Relaxed surfaces of ScSn2SbS6 (P1)

Miller indices refer to the conventional cell with roughly a = 7.5 Å, b = 13.3 Å, c = 9.0 Å, alpha = 90.1°, beta = 90.1°, gamma = 89.9°. A slab's termination, or an adsorbate's site, needn't be the most stable one. Unless it was free, the lattice is the bulk crystal's, which may come from another functional.

A (010) slab (24 S, 4 Sb, 4 Sc and 8 Sn atoms), relaxed in r2SCAN+rVV10 with the first 12 atoms held:
40
Lattice="7.5235 0 0 -0.0156 9.1967 0 0 0 27.5964" pbc="T T F"
S 2.823 9.102 11.896
S 6.562 9.114 11.905
Sb 2.806 4.198 12.499
Sn 6.602 4.419 12.517
S 0.976 2.71 13.261
S 4.661 2.678 13.257
S 0.96 7.271 14.311
S 4.683 7.25 14.326
Sb 2.83 8.768 14.998
Sn 6.588 9.07 15.051
S 2.835 4.499 15.647
S 6.572 4.467 15.647
S 2.866 6.51 7.489
S 6.52 6.463 7.456
Sn 0.918 4.821 8.294
Sb 4.703 5.03 8.337
S 0.949 0.158 8.811
S 4.687 0.181 8.846
Sc 6.633 7.803 9.66
Sn 2.766 7.888 9.661
S 6.552 3.073 10.21
S 2.841 3.069 10.256
S 0.972 6.185 10.498
S 4.67 6.202 10.499
Sn 4.749 1.404 11.029
Sc 0.882 1.467 11.01
Sn 0.913 5.953 16.545
Sn 4.73 5.957 16.567
S 0.94 1.571 17.071
S 4.709 1.553 17.062
S 6.587 7.623 17.3
S 2.816 7.661 17.271
Sc 2.796 3.161 17.935
Sc 6.614 3.167 17.959
S 4.696 4.743 18.71
S 0.951 4.765 18.719
Sn 0.941 0.235 19.264
Sb 4.702 0.472 19.274
S 2.87 1.88 20.154
S 6.54 1.868 20.164

A (010) slab (24 S, 4 Sb, 4 Sc and 8 Sn atoms), relaxed in r2SCAN+rVV10 with the first 12 atoms held:
40
Lattice="7.5235 0 0 -0.0156 9.1967 0 0 0 27.484" pbc="T T F"
S 0.954 4.674 11.805
S 4.686 4.652 11.807
Sn 0.942 0.246 12.55
Sb 4.695 0.501 12.583
S 2.843 1.989 13.262
S 6.561 1.966 13.285
S 2.854 6.596 14.223
S 6.552 6.58 14.224
Sn 0.919 4.841 14.864
Sb 4.718 5.057 14.872
S 0.962 0.07 15.656
S 4.701 0.078 15.668
S 4.654 7.345 7.481
S 0.981 7.356 7.48
Sb 2.824 8.8 8.325
Sn 6.59 9.078 8.325
S 6.575 4.425 8.711
S 2.825 4.456 8.735
Sn 0.909 5.898 9.611
Sn 4.728 5.903 9.625
S 0.932 1.494 10.194
S 4.714 1.462 10.237
S 6.58 7.559 10.442
S 2.821 7.587 10.474
Sc 2.793 3.092 10.949
Sc 6.612 3.105 10.984
Sc 6.638 7.727 16.542
Sn 2.78 7.783 16.521
S 2.849 2.976 16.999
S 6.551 2.996 17.007
S 0.976 6.079 17.246
S 4.677 6.08 17.188
Sn 4.756 1.316 17.878
Sc 0.889 1.402 17.879
S 2.837 9.006 18.701
S 6.572 9.034 18.732
Sb 2.818 4.183 19.139
Sn 6.602 4.387 19.19
S 4.651 2.712 20.025
S 1.005 2.767 20.059
